Relaxed point defects in Ba3Y2O6 (I4/mmm)

Each is one defect in a periodic cell, named by the atoms that it adds and removes. Nearby atoms may have rearranged, and its site needn't be the most stable one. Unless it was free, the lattice is the bulk crystal's, which may come from another functional.

One interstitial O atom (Ba15O31Y10, charge -2), loosely relaxed in r2SCAN:
56
Lattice="8.748 -4.374 0 -4.374 -8.748 0 -2.187 -2.187 -10.7375" pbc="T T T"
Ba 2.236 -15.212 -10.685
Ba -2.301 -10.869 -10.726
Ba 2.246 -10.945 -10.681
O -4.912 -8.685 -10.704
Ba -2.31 -6.609 -10.704
Ba 2.173 -6.502 -10.72
O -0.06 -6.565 -9.074
O 2.106 -4.318 -9.099
O 0.026 -10.915 -8.994
O 2.202 -8.712 -8.963
O -2.199 -4.287 -8.971
O -2.176 -8.757 -8.923
O 4.384 -6.453 -8.927
O 4.36 -10.809 -8.797
O -4.438 -10.938 -8.569
Y -4.414 -8.685 -8.595
Y -0.006 -8.732 -8.583
Y 4.386 -8.644 -8.515
Y -0.035 -4.403 -8.53
Y -0.118 -13.054 -8.448
O 2.087 -13.044 -8.185
Ba -2.292 -10.858 -6.789
Ba 2.244 -10.805 -6.78
Ba -2.187 -6.621 -6.777
Ba 6.556 -6.541 -6.809
Ba 2.102 -6.535 -6.727
O 0.011 -8.68 -6.48
O 4.362 -8.609 -6.402
O -4.036 -8.537 -6.373
O 0.055 -4.571 -6.434
O 3.758 -4.38 -6.402
O 1.67 -11.03 -4.317
O -1.775 -6.582 -4.291
O 6.501 -6.178 -4.254
O -2.355 -10.942 -4.242
O 2.168 -6.681 -4.186
Ba -4.337 -8.757 -3.916
Ba -0.104 -8.683 -3.896
Ba -0.021 -4.539 -3.866
Ba 4.278 -4.297 -3.947
Ba 4.415 -8.598 -3.838
O 4.294 -10.856 -2.515
Y 2.097 -10.903 -2.243
Y 6.58 -6.423 -2.151
Y 2.195 -6.591 -2.081
Y -2.244 -6.534 -2.077
O -2.181 -4.259 -2.092
Y 2.111 -2.211 -2.141
O -2.248 -8.774 -1.912
O 0.026 -6.557 -1.751
O 2.15 -4.404 -1.775
O -0.085 -10.916 -1.729
O 4.407 -6.556 -1.685
O 2.19 -8.775 -1.635
O 6.598 -4.257 -1.573
O -0.037 -2.138 -1.567

One interstitial O atom (Ba15O31Y10), loosely relaxed in r2SCAN:
56
Lattice="8.748 -4.374 0 -4.374 -8.748 0 -2.187 -2.187 -10.7375" pbc="T T T"
Ba -2.168 -10.925 -10.722
Ba 2.22 -6.571 -10.733
O 4.391 -10.936 -9.251
O 0.006 -6.568 -9.199
O 2.186 -4.362 -9.1
O 0.014 -10.916 -8.964
O -2.189 -8.751 -8.952
O 2.172 -13.158 -8.858
O 2.2 -8.759 -8.931
O -2.15 -4.329 -8.866
O 4.364 -6.573 -8.836
Y 4.383 -8.807 -8.587
Y 0.01 -8.723 -8.603
Y -0.049 -13.091 -8.546
O -4.347 -10.933 -8.507
Y -4.363 -8.694 -8.542
Y 0.044 -4.426 -8.53
Ba 6.528 -6.576 -6.989
Ba -2.131 -10.88 -6.815
Ba 2.222 -10.889 -6.808
Ba -2.159 -6.573 -6.769
Ba 2.186 -6.604 -6.783
O 4.382 -9.021 -6.486
O -0.002 -8.672 -6.498
O -4.377 -8.289 -6.481
O 4.091 -4.206 -6.456
O 0.149 -4.81 -6.449
O 5.826 -6.458 -4.389
O -1.413 -2.202 -4.412
O 2.053 -10.882 -4.256
O -2.275 -10.63 -4.236
O 2.28 -6.866 -4.246
O -2.102 -6.846 -4.222
Ba -4.265 -8.64 -3.978
Ba 4.284 -8.807 -3.924
Ba 0.007 -8.737 -3.943
Ba 0.064 -4.478 -3.887
Ba 4.303 -4.222 -3.907
Y 2.158 -10.931 -2.151
Y 2.235 -6.595 -2.157
Y 6.565 -6.551 -2.237
Y -2.167 -6.582 -2.135
O -2.173 -4.369 -2.095
O 2.195 -4.359 -2.086
Y 2.139 -2.123 -2.13
O -0.039 -10.934 -1.794
O 4.372 -10.932 -1.812
O 0.035 -6.544 -1.768
O 6.564 -4.378 -1.771
O 2.175 -8.767 -1.666
O 4.404 -6.582 -1.64
O -0.034 -2.18 -1.598
O -2.212 -8.727 -1.48
Ba 4.354 -8.761 -0.004
Ba 0.021 -4.374 -0.03
Ba 8.688 -4.362 -0.012

One interstitial O atom (Ba15O31Y10, charge -1, atomic moments summing to 0.9 μB), relaxed in r2SCAN:
56
Lattice="8.748 -4.374 0 -4.374 -8.748 0 -2.187 -2.187 -10.7375" pbc="T T T"
Ba 2.221 -15.243 -10.679
Ba -2.293 -10.862 -10.717
Ba 2.222 -10.918 -10.691
O -4.824 -8.677 -10.702
Ba -2.299 -6.607 -10.715
Ba 2.165 -6.5 -10.718
O -0.065 -6.563 -9.074
O 2.109 -4.313 -9.085
O 0.018 -10.916 -8.984
O 2.198 -8.72 -8.975
O -2.205 -4.314 -8.976
O -2.185 -8.748 -8.885
O 4.386 -6.468 -8.929
O 4.367 -10.837 -8.802
O -4.444 -10.934 -8.573
Y -4.413 -8.699 -8.565
Y -0.008 -8.729 -8.587
Y -0.114 -13.063 -8.459
Y 4.375 -8.655 -8.531
Y -0.033 -4.399 -8.54
O 2.102 -13.054 -8.242
Ba -2.265 -10.873 -6.779
Ba 2.209 -10.801 -6.788
Ba -2.179 -6.592 -6.808
Ba 6.536 -6.555 -6.798
Ba 2.106 -6.527 -6.721
O 0.014 -8.672 -6.482
O 4.381 -8.648 -6.417
O -4.074 -8.526 -6.383
O 0.003 -4.596 -6.438
O 3.789 -4.366 -6.406
O 1.713 -10.988 -4.297
O -1.866 -6.597 -4.284
O 6.525 -6.171 -4.251
O -2.384 -10.912 -4.229
O 2.181 -6.701 -4.184
Ba -4.35 -8.754 -3.899
Ba -0.074 -8.711 -3.905
Ba 4.389 -8.613 -3.85
Ba 0.015 -4.486 -3.874
Ba 4.308 -4.302 -3.946
O 4.307 -10.861 -2.421
Y 2.099 -10.904 -2.213
Y 2.19 -6.583 -2.082
Y -2.228 -6.526 -2.095
Y 6.569 -6.436 -2.149
O -2.178 -4.273 -2.108
Y 2.116 -2.197 -2.126
O -2.258 -8.752 -1.886
O 0.015 -6.552 -1.787
O 2.148 -4.392 -1.806
O -0.082 -10.898 -1.727
O 4.4 -6.558 -1.686
O 2.191 -8.768 -1.625
O 6.6 -4.267 -1.584
O -0.041 -2.139 -1.584
